Relaxed crystal structures

La3Se4 (I-43d), relaxed in r2SCAN+rVV10:
{"group": "I-43d", "cell": {"a": 9.057}, "sites": [["La", "12a", 0.375, 0, 0.25], ["Se", "16c", 0.0752, 0.0752, 0.0752]]}
